Relaxed structures: GaTe

In GaTe, one Ga atom in 16 was replaced by Co, Ni or Cd. All runs used one cell of 32 atoms, in which the atoms and the lattice relaxed.

GaTe (Fm-3m), relaxed in HSEsol:
{"group": "Fm-3m", "cell": {"a": 5.787}, "sites": [["Ga", "4a", 0, 0, 0], ["Te", "4b", 0, 0, 0.5]]}

Co substituting for Ga in GaTe (Fm-3m), 1 in 16, relaxed in r2SCAN:
{"group": "R3m", "cell": {"a": 16.493, "c": 10.103}, "sites": [["Co", "3a", 0, 0, 0.0008], ["Ga", "9b", 0.0832, 0.1665, 0.6657], ["Ga", "9b", 0.1667, 0.0833, 0.3318], ["Ga", "9b", 0.1716, 0.3433, 0.344], ["Ga", "18c", 0.0011, 0.2503, 0.0009], ["Te", "3a", 0, 0, 0.4976], ["Te", "9b", 0.0755, 0.151, 0.1493], ["Te", "9b", 0.1533, 0.0767, 0.8451], ["Te", "9b", 0.1668, 0.3337, 0.8322], ["Te", "18c", 0.0834, 0.4167, 0.1653]]}

Co substituting for Ga in GaTe (Fm-3m), 1 in 16, relaxed in PBEsol:
{"group": "R3m", "cell": {"a": 16.313, "c": 9.991}, "sites": [["Co", "3a", 0, 0, 0.9997], ["Ga", "9b", 0.0832, 0.1664, 0.6657], ["Ga", "9b", 0.1665, 0.0832, 0.3314], ["Ga", "9b", 0.1699, 0.3399, 0.3393], ["Ga", "18c", 0.0006, 0.2499, 0.9996], ["Te", "3a", 0, 0, 0.4981], ["Te", "9b", 0.0754, 0.1509, 0.1493], ["Te", "9b", 0.1519, 0.076, 0.8466], ["Te", "9b", 0.1668, 0.3335, 0.8321], ["Te", "18c", 0.0833, 0.4166, 0.1651]]}

Co substituting for Ga in GaTe (Fm-3m), 1 in 16, relaxed in HSE06:
{"group": "R3m", "cell": {"a": 16.468, "c": 10.087}, "sites": [["Co", "3a", 0, 0, 0.9995], ["Ga", "9b", 0.0832, 0.1665, 0.6655], ["Ga", "9b", 0.1667, 0.0834, 0.3318], ["Ga", "9b", 0.1697, 0.3394, 0.3392], ["Ga", "18c", 0.0007, 0.2502, 0.9998], ["Te", "3a", 0, 0, 0.4977], ["Te", "9b", 0.0755, 0.151, 0.1494], ["Te", "9b", 0.1522, 0.0761, 0.8461], ["Te", "9b", 0.1668, 0.3336, 0.832], ["Te", "18c", 0.0834, 0.4167, 0.1652]]}

Ni substituting for Ga in GaTe (Fm-3m), 1 in 16, relaxed in r2SCAN:
{"group": "Im-3m", "cell": {"a": 11.642}, "sites": [["Ga", "6b", 0, 0, 0.5], ["Ga", "24h", 0, 0.2497, 0.2497], ["Ni", "2a", 0, 0, 0], ["Te", "8c", 0.25, 0.25, 0.25], ["Te", "12d", 0, 0.25, 0.5], ["Te", "12e", 0, 0, 0.236]]}

Ni substituting for Ga in GaTe (Fm-3m), 1 in 16, relaxed in PBEsol:
{"group": "Im-3m", "cell": {"a": 11.525}, "sites": [["Ga", "6b", 0, 0, 0.5], ["Ga", "24h", 0, 0.2497, 0.2497], ["Ni", "2a", 0, 0, 0], ["Te", "8c", 0.25, 0.25, 0.25], ["Te", "12d", 0, 0.25, 0.5], ["Te", "12e", 0, 0, 0.2342]]}

Ni substituting for Ga in GaTe (Fm-3m), 1 in 16, relaxed in HSE06:
{"group": "Im-3m", "cell": {"a": 11.615}, "sites": [["Ga", "6b", 0, 0, 0.5], ["Ga", "24h", 0, 0.2497, 0.2497], ["Ni", "2a", 0, 0, 0], ["Te", "8c", 0.25, 0.25, 0.25], ["Te", "12d", 0, 0.25, 0.5], ["Te", "12e", 0, 0, 0.2356]]}

Cd substituting for Ga in GaTe (Fm-3m), 1 in 16, relaxed in r2SCAN:
{"group": "Im-3m", "cell": {"a": 11.757}, "sites": [["Cd", "2a", 0, 0, 0], ["Ga", "6b", 0, 0, 0.5], ["Ga", "24h", 0, 0.2505, 0.2505], ["Te", "8c", 0.25, 0.25, 0.25], ["Te", "12d", 0, 0.25, 0.5], ["Te", "12e", 0, 0, 0.2535]]}

Cd substituting for Ga in GaTe (Fm-3m), 1 in 16, relaxed in PBEsol:
{"group": "Im-3m", "cell": {"a": 11.635}, "sites": [["Cd", "2a", 0, 0, 0], ["Ga", "6b", 0, 0, 0.5], ["Ga", "24h", 0, 0.2505, 0.2505], ["Te", "8c", 0.25, 0.25, 0.25], ["Te", "12d", 0, 0.25, 0.5], ["Te", "12e", 0, 0, 0.2536]]}

Cd substituting for Ga in GaTe (Fm-3m), 1 in 16, relaxed in HSE06:
{"group": "Im-3m", "cell": {"a": 11.738}, "sites": [["Cd", "2a", 0, 0, 0], ["Ga", "6b", 0, 0, 0.5], ["Ga", "24h", 0, 0.2505, 0.2505], ["Te", "8c", 0.25, 0.25, 0.25], ["Te", "12d", 0, 0.25, 0.5], ["Te", "12e", 0, 0, 0.2535]]}

Cd substituting for Ga in GaTe (Fm-3m), 1 in 16, relaxed in HSEsol:
{"group": "Im-3m", "cell": {"a": 11.595}, "sites": [["Cd", "2a", 0, 0, 0], ["Ga", "6b", 0, 0, 0.5], ["Ga", "24h", 0, 0.2505, 0.2505], ["Te", "8c", 0.25, 0.25, 0.25], ["Te", "12d", 0, 0.25, 0.5], ["Te", "12e", 0, 0, 0.2536]]}
